Relaxed point defects in Hg3SeS2 (Cc)

Each is one defect in a periodic cell, named by the atoms that it adds and removes. Nearby atoms may have rearranged, and its site needn't be the most stable one. Unless it was free, the lattice is the bulk crystal's, which may come from another functional.

One S vacancy (Hg24S15Se8), relaxed in r2SCAN+rVV10:
47
Lattice="-6.1089 -6.3432 6.8853 -6.1089 6.3432 6.8853 -2.4209 25.373 -13.7969" pbc="T T T"
S -4.873 22.269 -9.532
Hg -4.618 21.778 -7.116
Hg -4.863 17.943 -6.69
Hg -7.517 24.236 -6.547
Se -2.446 13.723 -6.01
S -6.143 15.85 -5.91
Se -6.176 20.113 -5.909
Hg -9.645 17.994 -3.485
Hg -9.646 22.094 -3.515
Hg -9.656 26.579 -3.471
Hg -2.329 9.605 -3.373
Hg -5.961 15.602 -3.271
Se -3.899 11.603 -2.674
Se -7.153 17.967 -2.671
S -10.99 20.057 -2.684
S -7.264 13.586 -2.605
S -7.276 22.361 -2.573
S -3.534 7.451 -2.485
Se -10.835 24.311 -2.487
Hg -10.868 20.588 -0.283
Hg -7.283 13.673 -0.073
Hg -7.358 17.851 -0.06
Hg -7.293 9.557 -0.037
Hg -3.417 3.472 0.111
Hg -3.6 7.376 0.12
S -4.93 5.323 0.914
S -4.884 9.471 0.913
S -8.506 15.785 0.893
S -8.482 11.63 0.965
Hg -12.211 17.939 2.619
Hg -5.029 0.959 3.478
Hg -4.739 5.254 3.485
Hg -8.658 11.64 3.499
Hg -8.496 7.338 3.578
Hg -12.048 14.014 3.692
S -6.048 3.196 4.329
S -6.064 7.348 4.302
S -9.667 9.499 4.409
Se -6.064 -1.098 4.707
Hg -6.311 -5.262 6.838
Hg -6.188 3.167 6.903
Hg -9.855 5.245 6.968
Se -7.185 0.891 7.727
S -7.379 5.278 7.722
S -7.152 -3.073 7.759
Se -10.914 7.527 7.756
Hg -11.102 3.202 10.345

One interstitial Cu atom (CuHg24S16Se8), relaxed in r2SCAN+rVV10 with the lattice free:
49
Lattice="6.1269 6.3814 -6.8835 6.036 -6.3943 -6.9758 -2.2911 25.4335 -13.7568" pbc="T T T"
S 7.487 22.268 -23.593
Hg 7.017 21.474 -21.404
Hg 3.919 23.976 -20.68
Hg 7.45 17.809 -20.59
Hg 3.859 28.708 -20.587
Se 9.876 13.803 -19.786
S 6.172 15.805 -19.753
Se 6.132 19.988 -19.62
Hg 2.76 26.482 -17.332
Hg 9.983 9.521 -17.207
Hg 6.173 11.818 -17.174
Hg 6.33 15.916 -17.199
Hg 2.574 22.192 -17.183
Hg 2.679 18.142 -17.12
S 8.728 7.424 -16.381
Se 8.66 11.656 -16.272
S 4.973 13.895 -16.331
Se 5.166 18.154 -16.326
S 1.362 20.138 -16.27
S 4.991 22.462 -16.297
Se 1.441 24.418 -16.266
Hg 8.598 3.252 -13.802
Hg 8.668 7.393 -13.789
Hg 4.943 9.6 -13.826
Hg 4.849 13.676 -13.812
Hg 5.096 17.989 -13.673
Hg 1.332 20.137 -13.709
S 7.392 9.487 -13.025
S 7.419 5.332 -12.907
S 3.726 11.64 -12.847
S 3.853 15.927 -12.803
Cu 1.942 16.872 -12.838
S 0.157 18.039 -12.779
Hg 7.37 5.349 -10.361
Hg 7.37 1.169 -10.273
Hg 3.744 11.641 -10.274
Hg 3.776 7.455 -10.245
Hg 0.296 14.143 -9.992
Se 6.188 -1.114 -9.531
S 6.218 3.268 -9.397
S 6.211 7.444 -9.404
S 2.577 9.56 -9.389
Hg 5.922 -5.511 -6.964
Hg 2.456 5.309 -6.712
Se 5.071 0.921 -6.171
S 4.865 -3.352 -5.989
S 4.879 5.248 -5.859
Se 1.214 7.503 -5.95
Hg 1.187 3.092 -3.635

P in place of one S atom (Hg24PS15Se8, charge +1), loosely relaxed in r2SCAN+rVV10:
48
Lattice="-6.1089 -6.3432 6.8853 -6.1089 6.3432 6.8853 -8.5297 -6.3432 -6.9116" pbc="T T T"
Hg -10.023 -7.626 -3.619
S -7.084 -3.096 -2.609
S -11.351 -5.957 -2.062
Hg -14.157 -7.705 -0.178
P -11.837 -6.899 -0.23
Hg -3.547 -1.134 -0.2
Hg -10.821 -0.915 -0.059
Hg -10.63 -9.013 0.006
Hg -7.201 -3.057 -0.016
Hg -14.461 -11.72 0.09
Hg -14.556 -3.199 0.12
S -4.756 -3.133 0.803
S -8.437 -0.986 0.79
S -1.162 -1.039 0.836
Hg -11.011 -4.862 0.924
Se -8.404 -5.092 1.102
S -12.232 -2.758 1.129
Hg -15.385 -9.148 3.194
Hg -15.988 -5.627 3.304
Hg -8.939 -1.166 3.268
Hg -12.103 1.053 3.327
Hg -4.587 -3.224 3.406
Hg -5.132 0.807 3.549
Hg -8.408 2.828 3.497
Hg -8.264 -4.87 3.833
Hg -12.54 -3.03 3.763
Hg -11.986 -7.205 3.929
Se -9.46 -7.394 4.063
Se -6.339 -1.409 4.129
Se -17.258 -7.708 4.256
S -13.508 -5.316 4.281
S -16.914 -3.444 4.275
S -5.906 -5.311 4.385
S -9.967 -3.165 4.415
Se -13.647 -0.794 4.399
S -9.775 0.955 4.37
S -6.038 3.051 4.4
Hg -13.199 -5.257 6.874
Hg -9.664 -2.975 7.012
Hg -9.671 1.113 6.999
Hg -13.524 -1.011 7.061
Se -18.064 -4.988 7.63
Se -7.139 0.849 7.616
S -7.174 -3.17 7.653
S -10.997 -0.971 7.719
Se -10.746 -5.291 7.808
S -14.459 -3.246 7.804
Hg -11.37 -1.169 10.198

P in place of one S atom (Hg24PS15Se8, charge +3), loosely relaxed in r2SCAN+rVV10:
48
Lattice="-6.1089 -6.3432 6.8853 -6.1089 6.3432 6.8853 -8.5297 -6.3432 -6.9116" pbc="T T T"
Hg -9.85 -7.387 -3.55
S -10.846 -5.349 -2.426
P -6.29 -3.133 -1.694
Hg -3.523 -0.768 -0.344
S -5.018 -3.16 -0.142
Hg -14.455 -3.066 -0.122
Hg -14.691 -7.276 0.136
Hg -10.818 -9.334 0.214
Hg -11.143 -5.483 0.213
Hg -8.281 -3.089 0.184
Hg -11.133 -0.82 0.287
S -12.063 -3.16 0.731
Se -8.502 -5.481 0.803
S -1.28 -1.177 0.843
S -8.555 -0.801 0.767
S -12.319 -7.486 1.106
Hg -16.289 -9.666 3.197
Hg -12.093 -3.238 3.236
Hg -8.539 -1.185 3.325
Hg -15.86 -5.275 3.492
Hg -8.3 -5.042 3.498
Hg -4.743 0.989 3.658
Hg -8.26 2.992 3.651
Hg -12.259 -7.44 3.764
Hg -12.35 1.174 3.803
Se -9.539 -7.384 3.962
S -9.669 0.982 4.032
S -13.359 -5.233 4.172
Hg -4.634 -3.293 4.177
Se -13.401 -1.157 4.215
S -9.74 -3.171 4.287
S -5.859 3.206 4.253
S -5.975 -5.368 4.38
Se -6.072 -1.14 4.35
Se -16.919 -7.454 4.458
S -16.861 -3.147 4.49
Hg -9.663 0.785 6.529
Hg -13.332 -5.065 6.656
Hg -13.239 -1.381 6.815
Hg -9.748 -3.155 6.88
Hg -6.242 -5.414 7.004
S -7.296 -3.167 7.705
S -10.9 -1.03 7.73
Se -10.952 -5.294 7.825
Se -7.385 1.26 7.76
S -14.55 -3.224 7.86
Se -18.441 -5.048 7.989
Hg -10.802 -0.996 10.269

P in place of one S atom (Hg24PS15Se8, charge +2, atomic moments summing to 0.6 μB), loosely relaxed in r2SCAN+rVV10:
48
Lattice="-6.1089 -6.3432 6.8853 -6.1089 6.3432 6.8853 -8.5297 -6.3432 -6.9116" pbc="T T T"
Hg -9.763 -7.351 -3.527
S -10.86 -5.357 -2.43
P -6.333 -3.126 -1.71
Hg -3.515 -0.9 -0.338
Hg -14.512 -3.093 -0.152
S -5.049 -3.141 -0.095
Hg -8.243 -3.063 0.043
Hg -14.684 -7.334 0.139
Hg -11.152 -5.468 0.215
Hg -11.194 -0.904 0.315
S -12.134 -3.198 0.788
S -8.636 -0.821 0.835
Se -8.554 -5.424 0.868
S -1.256 -1.171 0.853
S -12.287 -7.521 1.058
Hg -16.33 -9.635 3.241
Hg -12.148 -3.274 3.318
Hg -8.532 -1.186 3.384
Hg -15.775 -5.296 3.513
Hg -8.279 -4.992 3.546
Hg -4.75 0.979 3.589
Hg -8.26 3.032 3.562
Hg -12.176 -7.511 3.683
Hg -12.226 1.234 3.747
Se -9.473 -7.348 3.966
S -9.588 0.999 4.091
S -13.311 -5.313 4.218
Hg -4.576 -3.289 4.169
Se -13.332 -1.097 4.199
S -5.847 3.192 4.242
S -9.758 -3.157 4.319
S -5.948 -5.335 4.399
S -16.807 -3.144 4.448
Se -6.043 -1.156 4.354
Se -16.954 -7.426 4.466
Hg -9.71 0.929 6.604
Hg -13.36 -5.201 6.727
Hg -13.311 -1.224 6.811
Hg -9.817 -3.118 6.914
Hg -6.246 -5.39 7.03
Hg -16.867 -3.025 7.07
S -7.338 -3.178 7.732
S -10.921 -0.982 7.724
Se -10.919 -5.337 7.788
S -14.488 -3.208 7.803
Se -7.359 1.207 7.776
Se -18.41 -5.053 7.941
Hg -10.846 -0.991 10.257

One S vacancy (Hg24S15Se8, charge +2), relaxed in HSE06:
47
Lattice="-6.1089 -6.3432 6.8853 -6.1089 6.3432 6.8853 -8.5297 -6.3432 -6.9116" pbc="T T T"
Hg -9.786 -7.418 -3.555
S -10.94 -5.342 -2.598
Hg -11.03 -5.198 -0.066
Hg -14.551 -3.108 -0.058
Hg -14.617 -7.403 0.084
Hg -10.964 -1.177 0.05
Hg -3.673 -1.08 0.165
Hg -7.231 -3.06 0.692
S -12.14 -7.383 0.779
Se -8.516 -5.294 0.845
S -1.19 -1.086 0.844
S -12.185 -3.192 0.906
S -4.788 -3.213 0.941
S -8.537 -0.999 0.913
Hg -16.392 -9.621 3.129
Hg -11.885 -6.912 3.183
Hg -11.838 0.624 3.231
Hg -15.768 -5.18 3.427
Hg -8.48 -5.292 3.525
Hg -4.679 -3.298 3.549
Hg -12.204 -3.195 3.511
Hg -8.523 -1 3.539
Hg -4.905 1.077 3.589
S -9.722 -3.159 4.206
Se -16.962 -7.4 4.301
S -13.375 -5.304 4.332
S -6.047 -5.292 4.306
S -16.955 -3.146 4.343
Se -6.027 -1.145 4.335
S -9.678 1.113 4.345
S -6.037 3.207 4.311
Se -9.677 -7.49 4.369
Se -13.427 -1.043 4.373
Hg -9.707 -3.106 6.699
Hg -13.357 -5.353 6.907
Hg -6.198 -5.355 6.862
Hg -16.908 -3.064 6.929
Hg -9.86 0.995 6.911
Hg -13.254 -1.098 7.06
Se -18.27 -5.232 7.628
S -14.526 -3.205 7.711
S -7.283 -3.199 7.661
Se -7.312 1.11 7.729
Se -10.901 -5.208 7.798
S -10.866 -1.111 7.804
Hg -14.507 -3.242 10.226
Hg -10.967 -1.029 10.407

One S vacancy (Hg24S15Se8, charge +1, atomic moments summing to 0.7 μB), relaxed in HSE06:
47
Lattice="-6.1089 -6.3432 6.8853 -6.1089 6.3432 6.8853 -8.5297 -6.3432 -6.9116" pbc="T T T"
Hg -9.778 -7.422 -3.562
S -10.942 -5.347 -2.602
Hg -11.014 -5.187 -0.066
Hg -14.555 -3.094 -0.065
Hg -10.948 -1.193 0.025
Hg -14.602 -7.397 0.08
Hg -3.663 -1.083 0.145
Hg -7.236 -3.053 0.673
S -12.138 -7.37 0.786
Se -8.507 -5.293 0.843
S -1.191 -1.071 0.838
S -12.19 -3.188 0.905
S -4.793 -3.21 0.925
S -8.535 -0.989 0.907
Hg -16.386 -9.629 3.139
Hg -11.899 -6.912 3.194
Hg -11.835 0.657 3.222
Hg -15.76 -5.167 3.417
Hg -8.467 -5.274 3.526
Hg -4.688 -3.297 3.528
Hg -12.196 -3.182 3.506
Hg -8.521 -1 3.529
Hg -4.906 1.078 3.575
S -9.724 -3.152 4.216
Se -16.955 -7.396 4.28
S -13.378 -5.297 4.333
S -6.043 -5.289 4.31
S -16.964 -3.14 4.333
Se -6.028 -1.143 4.33
S -9.679 1.115 4.343
S -6.035 3.21 4.306
Se -9.685 -7.476 4.358
Se -13.422 -1.012 4.356
Hg -9.702 -3.099 6.718
Hg -13.362 -5.33 6.901
Hg -6.178 -5.338 6.875
Hg -16.918 -3.05 6.909
Hg -9.856 0.994 6.905
Hg -13.263 -1.112 7.024
Se -18.257 -5.234 7.617
S -14.542 -3.199 7.717
S -7.279 -3.189 7.666
Se -7.312 1.114 7.719
Se -10.901 -5.215 7.789
S -10.879 -1.103 7.798
Hg -14.51 -3.233 10.233
Hg -10.968 -1.025 10.394

One S vacancy (Hg24S15Se8), relaxed in HSE06:
47
Lattice="-6.1089 -6.3432 6.8853 -6.1089 6.3432 6.8853 -8.5297 -6.3432 -6.9116" pbc="T T T"
Hg -9.703 -7.433 -3.396
Hg -8.85 -3.372 -3.267
Hg -6.408 -4.565 -3.19
S -10.821 -5.243 -2.669
Hg -11.054 -5.3 -0.182
Hg -14.592 -11.644 -0.062
Hg -11.024 -1.143 -0.086
Hg -14.57 -3.106 0.069
Hg -3.6 -1.102 0.176
Hg -7.284 -3.08 0.619
S -12.162 -7.446 0.735
Se -8.514 -5.342 0.843
S -12.142 -3.25 0.863
S -4.823 -3.21 0.92
S -1.166 -1.058 0.887
S -8.564 -0.997 0.877
Hg -11.974 -6.907 3.139
Hg -8.394 3.074 3.403
Hg -16 -5.363 3.515
Hg -8.447 -5.289 3.522
Hg -12.132 -3.175 3.462
Hg -8.866 -0.915 3.464
Hg -4.86 -3.191 3.568
Hg -4.728 1.094 3.567
Se -16.847 -7.752 4.199
Se -13.294 -0.971 4.237
Se -9.729 -7.472 4.342
S -5.992 -5.378 4.279
S -13.446 -5.265 4.274
S -17.047 -3.188 4.297
S -9.686 -3.169 4.313
Se -6.192 -1.014 4.251
S -9.989 1.229 4.263
S -6.041 3.158 4.35
Hg -13.383 -5.318 6.836
Hg -13.337 -1.194 6.836
Hg -9.81 1.026 6.826
Hg -17.02 -3.268 6.889
Hg -9.547 -3.11 6.907
Hg -6.159 -1.188 6.904
S -14.585 -3.221 7.732
S -10.909 -1.096 7.723
Se -7.32 1.048 7.746
Se -18.256 -5.353 7.837
Se -10.92 -5.233 7.767
S -7.208 -3.261 7.83
Hg -10.941 -1.165 10.271
